Relaxed structures from a DFT study of an O vacancy near the interface of SiO2 on the polar faces of 4H-SiC

They can include metastable forms and reference structures, such as a clean host or a free molecule. Learned potentials proposed many of the starting structures, and made any amorphous part.

A periodic cell (C91H8O62Si120, charge +1, net moment 1 μB), relaxed in HSE06:
281
Lattice="11.0972 0 0 -0.4268 11.089 0 -0.8096 0.6209 25.9901" pbc="T T T"
C 4.072 4.594 0.495
C 3.158 7.609 0.638
C 4.961 1.61 0.665
C 7.063 3.854 0.748
C 0.923 5.277 0.694
C 6.157 6.859 0.669
C 8.28 9.141 0.71
C 10.911 0.189 0.783
C 1.918 2.404 0.812
C 10.035 3.11 0.815
C 9.159 6.144 0.76
C 0.186 8.325 0.798
C 5.331 9.795 0.844
C 2.345 10.568 0.786
C 7.955 0.843 0.866
Si 2.758 5.824 1.133
Si 6.638 2.123 1.328
Si 3.671 2.884 1.27
Si 5.758 5.108 1.269
Si 7.842 7.393 1.301
Si 4.875 8.061 1.341
Si 1.505 0.679 1.435
Si 8.733 4.373 1.366
Si -0.241 6.617 1.412
Si 1.904 8.826 1.362
Si 10.008 9.561 1.386
Si 4.059 11.032 1.399
Si 9.635 1.382 1.467
Si 0.644 3.589 1.492
Si 7.004 10.265 1.531
C 2.744 5.824 3.096
C 6.627 2.13 3.223
C 3.647 2.889 3.183
C 8.749 4.375 3.236
C 5.744 5.102 3.172
C 7.876 7.341 3.203
C 4.881 8.055 3.225
C 1.914 8.804 3.239
C 1.493 0.673 3.294
C 9.617 1.406 3.315
C 0.638 3.614 3.314
C -0.221 6.579 3.262
C 10.015 9.546 3.261
C 4.052 11.029 3.269
C 7.027 10.266 3.351
Si 5.342 3.376 3.841
Si 2.37 4.121 3.846
Si 7.448 5.609 3.836
Si 4.451 6.324 3.813
Si 1.503 7.068 3.844
Si 6.176 0.428 3.914
Si 3.208 1.174 3.889
Si 0.218 1.888 3.945
Si 8.316 2.641 3.886
Si 10.447 4.86 3.899
Si 9.582 7.82 3.877
Si 6.585 8.535 3.9
Si 3.617 9.296 3.883
Si 0.634 10.028 3.9
Si 8.744 10.764 3.932
C 5.33 3.376 5.737
C 2.357 4.121 5.741
C 7.451 5.598 5.728
C 4.456 6.332 5.716
C 1.5 7.067 5.736
C 6.175 0.42 5.785
C 3.196 1.17 5.777
C 0.209 1.895 5.806
C 8.308 2.635 5.763
C 10.449 4.854 5.766
C 9.589 7.811 5.758
C 6.591 8.545 5.773
C 3.617 9.297 5.769
C 0.632 10.027 5.783
C 8.739 10.761 5.797
Si 1.491 0.666 6.418
Si 9.586 1.4 6.4
Si 6.598 2.14 6.391
Si 3.63 2.89 6.396
Si 0.648 3.63 6.386
Si 8.733 4.364 6.373
Si 5.739 5.108 6.356
Si 2.769 5.84 6.387
Si -0.211 6.582 6.371
Si 7.874 7.32 6.375
Si 4.886 8.053 6.388
Si 1.916 8.792 6.396
Si 10.02 9.531 6.409
Si 7.023 10.272 6.412
Si 4.044 11.021 6.412
C 8.736 4.359 8.245
C 5.734 5.112 8.235
C -0.206 6.583 8.241
C 7.872 7.328 8.242
C 1.484 0.669 8.296
C 9.581 1.393 8.262
C 6.589 2.128 8.264
C 3.623 2.886 8.286
C 0.65 3.629 8.256
C 2.765 5.841 8.277
C 4.888 8.058 8.272
C 1.912 8.793 8.279
C 10.017 9.533 8.285
C 7.02 10.277 8.293
C 4.04 11.017 8.296
Si 6.997 3.859 8.839
Si 9.17 6.113 8.829
Si 7.879 0.917 8.924
Si 4.889 1.651 8.947
Si 1.916 2.402 8.926
Si 10.045 3.107 8.852
Si 4.041 4.609 8.918
Si 1.058 5.347 8.912
Si 6.171 6.828 8.893
Si 3.192 7.563 8.924
Si 0.203 8.299 8.905
Si 8.302 9.043 8.91
Si 5.314 9.779 8.93
Si 2.336 10.52 8.921
Si -0.661 11.266 8.913
C 10.054 3.093 10.707
C 6.985 3.847 10.684
C 9.167 6.118 10.672
C 7.879 0.921 10.826
C 1.91 2.41 10.824
C 4.042 4.61 10.819
C 1.054 5.342 10.814
C 6.17 6.827 10.784
C 3.195 7.565 10.821
C 0.195 8.293 10.789
C 8.297 9.043 10.798
C 5.312 9.78 10.827
C 2.329 10.522 10.801
C -0.668 11.273 10.797
C 4.882 1.649 10.867
Si 8.734 4.353 11.094
Si 1.473 0.675 11.403
Si 5.774 5.091 11.391
Si -0.255 6.559 11.399
Si 7.886 7.296 11.391
Si 1.898 8.797 11.418
Si 10.014 9.54 11.397
Si 7.022 10.277 11.444
Si 9.587 1.424 11.455
Si 6.607 2.163 11.453
Si 3.603 2.902 11.497
Si 0.605 3.621 11.453
Si 2.766 5.841 11.453
Si 4.904 8.056 11.466
Si 4.023 10.995 11.479
C 8.737 4.335 12.815
C 1.474 0.677 13.255
C 5.817 5.079 13.269
C -0.286 6.529 13.296
C 7.901 7.265 13.283
C 1.876 8.793 13.286
C 10.015 9.555 13.262
C 7.019 10.277 13.329
C 9.579 1.449 13.424
C 6.619 2.175 13.381
C 0.561 3.624 13.397
C 2.781 5.855 13.354
C 4.919 8.049 13.402
C 4.017 10.976 13.395
C 3.58 2.922 13.451
Si 10.193 4.789 13.842
Si 7.638 5.433 13.792
Si 9.596 7.811 13.847
Si 3.16 1.148 13.946
Si 8.354 2.878 13.873
Si 4.551 6.293 13.92
Si 1.42 7.069 13.891
Si 0.617 10.044 13.873
Si 8.728 10.771 13.931
Si 6.165 0.426 13.963
Si 0.22 1.874 13.978
Si 5.345 3.411 13.957
Si 2.24 4.193 14.035
Si 6.663 8.522 13.959
Si 3.554 9.21 14.024
C 8.721 4.402 15.13
H 1.261 7.144 15.337
O 4.77 6.149 15.55
O 9.537 7.941 15.478
O 0.67 10.219 15.514
O 6.042 0.437 15.578
O 2.95 1.039 15.573
O 0.415 1.664 15.636
O 5.497 3.62 15.588
O 1.967 4.479 15.649
O 6.988 8.555 15.589
O 3.322 8.923 15.637
O 8.733 10.506 15.561
Si 8.482 8.996 16.127
Si 1.523 0.556 16.186
H 8.706 4.444 16.215
Si 5.152 4.899 16.516
Si 6.181 0.747 17.141
H 10.362 1.751 17.079
Si 2.367 5.121 17.089
O 2.42 6.735 17.09
Si 3.061 8.228 17.091
O 7.411 1.771 17.325
O 3.843 4.547 17.397
O 4.846 1.463 17.735
O 6.224 5.263 17.663
O 8.728 8.933 17.698
O 1.644 0.428 17.783
O 4.516 8.167 17.781
O 9.982 1.554 17.944
O 6.026 10.408 17.866
O 2.058 9.095 18.02
O 1.465 4.58 18.324
Si 8.57 2.161 18.374
O 8.667 3.782 18.5
Si 5.541 9.064 18.63
O 8.898 6.468 18.724
Si 8.361 7.982 18.945
Si 1.43 10.318 18.867
Si 4.49 2.209 19.131
O 6.754 8.095 19.074
Si 5.808 5.027 19.249
O 2.925 2.587 19.272
O 5.409 3.477 19.432
Si 8.622 5.062 19.485
O -0.01 10.035 19.525
Si 1.819 3.689 19.641
H 4.762 5.932 19.716
O 8.141 1.488 19.784
O 4.788 9.543 19.963
O 7.15 5.219 20.136
O 2.419 10.642 20.126
O 0.456 2.998 20.192
O 4.884 1.142 20.271
O 9.059 8.56 20.276
Si 3.962 10.745 20.619
O 9.689 4.818 20.672
Si 10.086 9.71 20.74
O 2.367 4.618 20.886
Si 8.622 1.133 21.272
Si -0.595 3.568 21.293
O 9.217 10.965 21.263
O 9.492 2.414 21.8
O 1.073 6.688 21.803
O -0.099 9.114 21.956
O 7.277 0.856 22.166
Si 1.605 5.199 22.188
O 4.372 10.64 22.184
O 0.322 4.219 22.494
Si 0.256 7.749 22.695
Si 5.573 11.347 22.993
O 9.938 7.064 23.151
O 2.465 5.345 23.556
O 5.296 1.342 23.967
O 8.857 4.702 23.992
O 6.208 10.206 23.999
O 1.086 7.937 24.076
O 4.227 3.613 24.213
O 3.826 8.064 24.228
O 5.034 5.909 24.31
O 8.739 10.858 24.277
O 0.071 11.351 24.344
O 2.687 1.577 24.382
O 10.12 2.395 24.446
Si 9.463 6.176 24.355
O 2.398 10.101 24.375
Si 3.675 5.06 24.599
Si 4.156 2.131 24.774
Si 5.254 7.462 24.753
Si 2.406 8.547 24.789
Si 10.213 0.82 24.929
Si 1.557 11.334 24.937
Si 9.619 3.764 25.061
Si 7.337 10.646 25.065
O -0.359 5.475 25.285
O 8.45 6.975 25.306
O 7.429 1.151 25.473
H 6.295 4.468 25.643
H 1.072 3.015 25.707
H -0.643 8.937 25.692
H 4.586 10.453 25.742

A periodic cell (C91H8O62Si120, charge +1, net moment 1 μB), relaxed in HSE06:
281
Lattice="11.0972 0 0 -0.4268 11.089 0 -0.8096 0.6209 25.9901" pbc="T T T"
C 4.078 4.606 0.499
C 3.176 7.623 0.636
C 7.999 1.052 0.747
C 4.965 1.63 0.689
C 0.96 5.322 0.723
C 6.162 6.865 0.705
C 8.308 9.056 0.71
C 10.892 0.162 0.797
C 1.91 2.398 0.778
C 10.023 3.086 0.826
C 7.055 3.895 0.782
C 9.182 6.115 0.78
C 0.204 8.316 0.805
C 5.332 9.82 0.783
C 2.349 10.572 0.778
Si 2.76 5.843 1.165
Si 3.651 2.893 1.263
Si 5.745 5.114 1.3
Si 4.879 8.093 1.339
Si 7.035 10.358 1.31
Si 1.503 0.685 1.418
Si 6.625 2.185 1.374
Si 0.625 3.599 1.404
Si 8.749 4.352 1.399
Si -0.217 6.61 1.44
Si 7.855 7.327 1.362
Si 1.919 8.829 1.362
Si 10.041 9.541 1.399
Si 4.059 11.046 1.394
Si 9.658 1.398 1.531
C 2.761 5.844 3.117
C 6.618 2.161 3.249
C 3.64 2.903 3.178
C 5.741 5.119 3.194
C 7.883 7.342 3.229
C 4.889 8.08 3.216
C 1.92 8.814 3.24
C 7.053 10.321 3.202
C 1.493 0.681 3.283
C 0.636 3.623 3.273
C 8.749 4.383 3.264
C -0.217 6.589 3.286
C 10.016 9.541 3.263
C 4.056 11.039 3.26
C 9.621 1.406 3.352
Si 2.358 4.132 3.835
Si 4.457 6.346 3.825
Si 6.598 8.581 3.848
Si 6.187 0.442 3.88
Si 3.207 1.187 3.881
Si 0.231 1.91 3.94
Si 8.317 2.653 3.905
Si 5.327 3.395 3.857
Si 10.459 4.859 3.9
Si 7.447 5.61 3.861
Si 1.509 7.078 3.853
Si 9.593 7.82 3.895
Si 3.62 9.312 3.881
Si 0.64 10.038 3.898
Si 8.745 10.769 3.916
C 5.327 3.389 5.747
C 2.357 4.132 5.737
C 7.452 5.608 5.744
C 4.463 6.351 5.724
C 1.504 7.079 5.743
C 6.599 8.575 5.737
C 6.184 0.425 5.761
C 3.2 1.179 5.771
C 0.215 1.907 5.803
C 8.31 2.645 5.775
C 10.454 4.859 5.771
C 9.594 7.818 5.768
C 3.619 9.31 5.765
C 0.633 10.037 5.781
C 8.736 10.764 5.784
Si 1.495 0.677 6.415
Si 9.591 1.406 6.395
Si 6.599 2.147 6.387
Si 3.626 2.901 6.397
Si 0.652 3.639 6.389
Si 8.739 4.373 6.38
Si 5.739 5.12 6.365
Si 2.773 5.851 6.388
Si -0.206 6.588 6.375
Si 7.874 7.338 6.369
Si 4.894 8.072 6.378
Si 1.918 8.803 6.397
Si 10.021 9.54 6.408
Si 7.027 10.285 6.407
Si 4.05 11.032 6.402
C 8.739 4.366 8.25
C 5.734 5.12 8.242
C -0.204 6.59 8.245
C 7.87 7.341 8.237
C 1.488 0.677 8.295
C 9.584 1.398 8.259
C 6.589 2.133 8.262
C 3.623 2.893 8.288
C 0.653 3.636 8.259
C 2.768 5.849 8.278
C 4.895 8.07 8.266
C 1.915 8.803 8.28
C 10.019 9.542 8.284
C 7.022 10.286 8.289
C 4.044 11.027 8.29
Si 6.998 3.865 8.839
Si 9.17 6.123 8.828
Si 7.882 0.925 8.922
Si 4.891 1.658 8.947
Si 1.918 2.409 8.93
Si 10.048 3.113 8.853
Si 4.041 4.615 8.922
Si 1.06 5.354 8.914
Si 6.172 6.837 8.893
Si 3.197 7.571 8.92
Si 0.205 8.307 8.905
Si 8.304 9.053 8.908
Si 5.316 9.789 8.928
Si 2.34 10.528 8.92
Si -0.657 11.273 8.913
C 10.056 3.097 10.708
C 6.986 3.852 10.685
C 9.167 6.125 10.671
C 7.881 0.926 10.826
C 1.912 2.414 10.828
C 4.043 4.613 10.823
C 1.056 5.347 10.817
C 6.17 6.834 10.784
C 3.198 7.571 10.82
C 0.198 8.299 10.789
C 8.299 9.049 10.796
C 5.313 9.787 10.826
C 2.331 10.528 10.802
C -0.665 11.278 10.798
C 4.884 1.654 10.868
Si 8.736 4.358 11.094
Si 1.475 0.679 11.408
Si 5.775 5.096 11.392
Si -0.254 6.564 11.398
Si 7.886 7.302 11.389
Si 1.9 8.802 11.418
Si 10.016 9.546 11.396
Si 7.024 10.283 11.443
Si 9.589 1.429 11.457
Si 6.609 2.168 11.454
Si 3.604 2.905 11.502
Si 0.606 3.625 11.457
Si 2.768 5.846 11.455
Si 4.905 8.062 11.466
Si 4.024 11.001 11.482
C 8.739 4.338 12.815
C 1.475 0.679 13.261
C 5.818 5.082 13.27
C -0.285 6.531 13.294
C 7.902 7.268 13.281
C 1.878 8.796 13.288
C 10.015 9.557 13.262
C 7.02 10.279 13.328
C 9.58 1.451 13.428
C 6.62 2.177 13.383
C 0.562 3.626 13.402
C 2.784 5.858 13.356
C 4.919 8.053 13.404
C 4.017 10.979 13.401
C 3.582 2.922 13.459
Si 10.194 4.792 13.843
Si 7.639 5.436 13.792
Si 9.597 7.813 13.844
Si 8.356 2.881 13.874
Si 4.553 6.296 13.922
Si 1.421 7.071 13.891
Si 0.617 10.045 13.876
Si 8.729 10.772 13.932
Si 6.167 0.427 13.963
Si 3.159 1.148 13.959
Si 0.221 1.874 13.987
Si 5.347 3.414 13.96
Si 2.242 4.195 14.036
Si 6.663 8.524 13.958
Si 3.554 9.212 14.031
C 8.721 4.406 15.131
H 1.259 7.145 15.338
O 9.539 7.939 15.474
O 0.665 10.211 15.518
O 6.049 0.431 15.578
O 2.942 1.03 15.587
O 0.412 1.656 15.647
O 5.504 3.624 15.591
O 4.778 6.154 15.552
O 6.988 8.554 15.588
O 3.321 8.924 15.646
O 8.733 10.503 15.563
O 1.974 4.476 15.65
Si 8.483 8.991 16.124
Si 1.515 0.544 16.202
H 8.705 4.446 16.217
Si 5.162 4.904 16.518
Si 6.185 0.733 17.141
H 10.363 1.735 17.1
Si 2.374 5.119 17.089
O 2.418 6.733 17.087
Si 3.05 8.228 17.099
O 7.413 1.757 17.335
O 3.852 4.553 17.399
O 4.85 1.447 17.734
O 6.236 5.265 17.664
O 8.73 8.915 17.695
O 4.495 8.172 17.807
O 1.19 11.489 17.803
O 6.027 10.392 17.865
O 9.98 1.518 17.959
O 2.039 9.081 18.034
O 1.474 4.572 18.32
Si 8.569 2.126 18.393
O 8.669 3.744 18.537
Si 5.544 9.055 18.639
O 8.902 6.442 18.721
Si 8.356 7.955 18.932
Si 1.43 10.301 18.898
Si 4.501 2.204 19.124
O 6.748 8.062 19.052
O 2.935 2.571 19.256
Si 5.823 5.024 19.251
O 5.42 3.473 19.42
Si 8.636 5.042 19.502
Si 1.831 3.675 19.633
O 0.022 9.998 19.619
H 4.776 5.926 19.722
O 8.135 1.415 19.788
O 4.835 9.548 19.996
O 7.161 5.207 20.146
O 2.455 10.636 20.129
O 0.468 2.983 20.172
O 4.908 1.15 20.274
O 9.027 8.545 20.267
Si 3.994 10.753 20.63
O 9.714 4.81 20.68
Si 10.072 9.649 20.79
O 2.391 4.593 20.878
Si 8.645 1.105 21.275
Si -0.569 3.551 21.29
O 9.217 10.92 21.316
O 9.501 2.399 21.757
O 1.062 6.632 21.817
O -0.22 8.986 22.038
O 7.318 0.85 22.22
Si 1.625 5.156 22.189
O 4.404 10.679 22.204
O 0.362 4.158 22.492
Si 0.185 7.61 22.752
Si 5.603 11.37 23.026
O 9.921 6.822 23.197
O 2.523 5.314 23.533
O 6.194 10.162 24.014
O 5.349 1.288 24.081
O 1.099 7.901 24.066
O 4.292 3.606 24.235
O 8.735 4.54 24.174
O 5.062 5.93 24.317
O 3.865 8.102 24.254
O 8.729 10.659 24.342
O 2.724 1.562 24.38
O 9.891 2.213 24.383
O 2.373 10.089 24.352
O 0.055 11.335 24.351
Si 9.515 5.953 24.483
Si 3.704 5.05 24.604
Si 4.18 2.128 24.811
Si 5.241 7.455 24.826
Si 2.397 8.537 24.779
Si 10.172 0.727 24.942
Si 7.46 9.91 24.921
Si 1.554 11.332 24.928
Si 8.817 3.195 25.099
O -0.189 5.737 25.314
O 8.452 6.89 25.324
O 7.541 2.1 25.357
H 1.026 3.023 25.674
H 6.273 4.499 25.678
H -0.613 8.899 25.7
H 4.479 10.459 25.681

A periodic cell (C91H8O62Si120), relaxed in HSE06:
281
Lattice="11.0972 0 0 -0.4268 11.089 0 -0.8096 0.6209 25.9901" pbc="T T T"
C 4.075 4.636 0.501
C 3.177 7.628 0.631
C 7.962 1.04 0.747
C 4.935 1.635 0.665
C 0.968 5.304 0.737
C 6.167 6.866 0.742
C 8.266 9.015 0.734
C 10.846 0.107 0.781
C 1.888 2.382 0.769
C 10.015 3.045 0.8
C 7.036 3.888 0.791
C 9.178 6.071 0.806
C 0.185 8.288 0.812
C 5.307 9.819 0.79
C 2.318 10.565 0.765
Si 3.631 2.901 1.239
Si 2.76 5.853 1.166
Si 5.742 5.131 1.303
Si 4.881 8.088 1.345
Si 1.899 8.82 1.346
Si 7.033 10.32 1.287
Si 1.457 0.661 1.388
Si 6.598 2.174 1.366
Si 0.607 3.578 1.394
Si 8.739 4.317 1.396
Si -0.226 6.586 1.444
Si 7.854 7.317 1.395
Si 9.979 9.494 1.389
Si 4.034 11.044 1.371
Si 9.632 1.359 1.511
C 2.752 5.842 3.123
C 6.595 2.15 3.248
C 3.621 2.899 3.167
C 5.729 5.109 3.205
C 4.878 8.074 3.228
C 1.906 8.805 3.235
C 7.034 10.31 3.203
C 4.035 11.035 3.248
C 1.468 0.667 3.267
C 9.602 1.386 3.343
C 0.62 3.608 3.27
C 8.737 4.357 3.268
C -0.226 6.571 3.295
C 7.878 7.316 3.264
C 9.999 9.518 3.269
Si 5.309 3.386 3.849
Si 2.343 4.126 3.823
Si 4.448 6.34 3.826
Si 1.498 7.071 3.85
Si 6.59 8.571 3.848
Si 6.17 0.427 3.868
Si 3.185 1.179 3.859
Si 0.211 1.894 3.926
Si 8.299 2.632 3.896
Si 10.446 4.843 3.897
Si 7.438 5.59 3.866
Si 9.584 7.803 3.902
Si 3.606 9.307 3.871
Si 0.619 10.025 3.884
Si 8.726 10.748 3.907
C 5.312 3.379 5.747
C 2.344 4.125 5.734
C 4.453 6.342 5.729
C 1.494 7.072 5.745
C 6.589 8.565 5.743
C 6.169 0.415 5.758
C 3.184 1.172 5.761
C 0.201 1.896 5.798
C 8.297 2.631 5.774
C 10.443 4.848 5.773
C 7.442 5.592 5.753
C 9.586 7.806 5.779
C 3.607 9.303 5.763
C 0.622 10.028 5.777
C 8.724 10.752 5.785
Si 1.482 0.667 6.404
Si 9.579 1.394 6.387
Si 6.585 2.136 6.379
Si 3.612 2.892 6.387
Si 0.641 3.628 6.381
Si 8.728 4.359 6.376
Si 5.728 5.11 6.362
Si 2.763 5.843 6.382
Si -0.214 6.577 6.373
Si 7.864 7.326 6.366
Si 4.883 8.066 6.373
Si 1.907 8.797 6.389
Si 10.011 9.531 6.403
Si 7.014 10.277 6.4
Si 4.036 11.026 6.392
C 5.725 5.112 8.243
C -0.211 6.581 8.246
C 7.861 7.333 8.239
C 1.48 0.67 8.292
C 9.577 1.391 8.258
C 6.581 2.126 8.26
C 3.613 2.886 8.284
C 0.646 3.628 8.257
C 8.732 4.357 8.251
C 2.759 5.841 8.278
C 4.886 8.064 8.266
C 1.907 8.796 8.279
C 10.012 9.536 8.284
C 7.014 10.28 8.289
C 4.034 11.021 8.287
Si 10.041 3.105 8.848
Si 6.991 3.858 8.835
Si 9.163 6.115 8.824
Si 7.874 0.918 8.916
Si 4.882 1.652 8.939
Si 1.91 2.401 8.924
Si 4.033 4.608 8.917
Si 1.053 5.346 8.91
Si 6.163 6.832 8.888
Si 3.188 7.565 8.915
Si 0.198 8.301 8.901
Si 8.296 9.046 8.903
Si 5.308 9.784 8.922
Si 2.332 10.523 8.915
Si -0.664 11.267 8.908
C 10.052 3.093 10.707
C 6.982 3.848 10.683
C 9.162 6.121 10.67
C 7.877 0.923 10.823
C 1.907 2.41 10.827
C 4.037 4.609 10.821
C 1.051 5.342 10.817
C 6.164 6.83 10.783
C 3.192 7.567 10.819
C 0.193 8.294 10.788
C 8.294 9.045 10.795
C 5.308 9.784 10.824
C 2.327 10.524 10.801
C -0.669 11.274 10.797
C 4.879 1.65 10.866
Si 8.732 4.354 11.089
Si 1.471 0.675 11.404
Si 6.604 2.165 11.448
Si 5.77 5.093 11.386
Si -0.258 6.56 11.394
Si 7.881 7.298 11.385
Si 1.896 8.799 11.415
Si 10.012 9.542 11.392
Si 7.019 10.28 11.437
Si 9.586 1.425 11.451
Si 3.6 2.901 11.498
Si 0.603 3.621 11.454
Si 2.763 5.843 11.451
Si 4.9 8.06 11.461
Si 4.021 10.998 11.478
C 8.738 4.337 12.811
C 1.474 0.677 13.259
C 5.816 5.081 13.264
C -0.287 6.529 13.292
C 7.899 7.267 13.278
C 1.876 8.795 13.287
C 10.014 9.556 13.259
C 7.019 10.279 13.325
C 9.58 1.45 13.426
C 6.619 2.177 13.377
C 0.562 3.624 13.405
C 2.783 5.858 13.354
C 4.917 8.054 13.402
C 4.018 10.979 13.401
C 3.58 2.921 13.458
Si 10.192 4.79 13.84
Si 7.637 5.434 13.787
Si 9.594 7.812 13.84
Si 8.354 2.88 13.869
Si 4.554 6.297 13.917
Si 1.419 7.07 13.889
Si 0.616 10.044 13.876
Si 8.728 10.772 13.926
Si 6.169 0.429 13.961
Si 3.158 1.146 13.957
Si 0.222 1.872 13.986
Si 5.347 3.414 13.956
Si 2.243 4.195 14.037
Si 6.663 8.524 13.956
Si 3.553 9.214 14.029
C 8.718 4.405 15.128
H 1.258 7.143 15.336
O 4.791 6.161 15.545
O 9.538 7.94 15.47
O 0.665 10.211 15.519
O 6.071 0.447 15.577
O 2.945 1.026 15.586
O 0.42 1.655 15.645
O 5.511 3.63 15.586
O 6.991 8.558 15.586
O 3.32 8.938 15.645
O 8.735 10.507 15.556
O 1.986 4.483 15.652
Si 8.486 8.997 16.121
Si 1.519 0.541 16.207
H 8.7 4.445 16.213
Si 5.18 4.914 16.513
Si 6.211 0.754 17.141
H 10.383 1.762 17.092
Si 2.392 5.135 17.087
O 2.434 6.749 17.081
Si 3.064 8.245 17.104
O 7.441 1.775 17.339
O 3.871 4.571 17.396
O 4.874 1.476 17.718
O 6.262 5.276 17.65
O 8.746 8.935 17.689
O 4.519 8.188 17.79
O 1.204 11.49 17.807
O 6.045 10.411 17.862
O 10.008 1.544 17.954
O 2.061 9.093 18.05
O 1.498 4.593 18.32
Si 8.599 2.152 18.4
O 8.706 3.773 18.531
Si 5.56 9.071 18.635
O 8.934 6.476 18.726
Si 8.377 7.986 18.937
Si 1.455 10.316 18.921
O 6.766 8.077 19.041
Si 4.534 2.223 19.118
Si 5.862 5.039 19.243
O 2.972 2.603 19.256
O 5.459 3.489 19.408
Si 8.681 5.069 19.503
Si 1.873 3.711 19.641
O 0.049 10.015 19.648
H 4.816 5.942 19.712
O 8.172 1.447 19.793
O 4.842 9.553 19.984
O 7.2 5.226 20.137
O 2.488 10.663 20.137
O 4.948 1.161 20.25
O 0.515 3.015 20.182
O 9.031 8.596 20.268
Si 4.034 10.771 20.643
O 9.767 4.849 20.672
Si 10.086 9.681 20.82
O 2.438 4.644 20.867
Si 8.669 1.153 21.295
Si -0.517 3.594 21.301
O 9.244 10.966 21.331
O 9.541 2.452 21.741
O 1.063 6.672 21.779
O -0.224 8.998 22.061
O 7.338 0.923 22.216
Si 1.677 5.224 22.182
O 4.472 10.701 22.195
O 0.429 4.201 22.492
Si 0.215 7.626 22.77
Si 5.612 11.478 23.056
O 9.972 6.808 23.23
O 2.594 5.46 23.496
O 5.243 1.482 23.919
O 1.19 7.912 24.036
O 8.826 4.465 24.138
O 6.142 10.46 24.18
O 9.728 2.004 24.334
O 4.226 3.706 24.258
O 5.129 6.06 24.338
O 3.985 8.235 24.306
O 2.373 10.133 24.342
O 2.633 1.607 24.385
O 8.672 10.333 24.398
O -0.015 11.25 24.357
Si 9.558 5.898 24.493
Si 3.754 5.19 24.606
Si 4.1 2.204 24.775
Si 5.417 7.608 24.849
Si 2.472 8.579 24.771
Si 7.272 9.534 24.857
Si 1.492 11.34 24.912
Si 9.601 11.597 24.909
Si 8.792 3.111 25.069
O -0.138 5.71 25.319
O 8.474 6.79 25.344
O 7.44 2.135 25.361
H 0.996 3.012 25.666
H 6.255 4.495 25.688
H -0.649 8.868 25.708
H 4.468 10.451 25.688
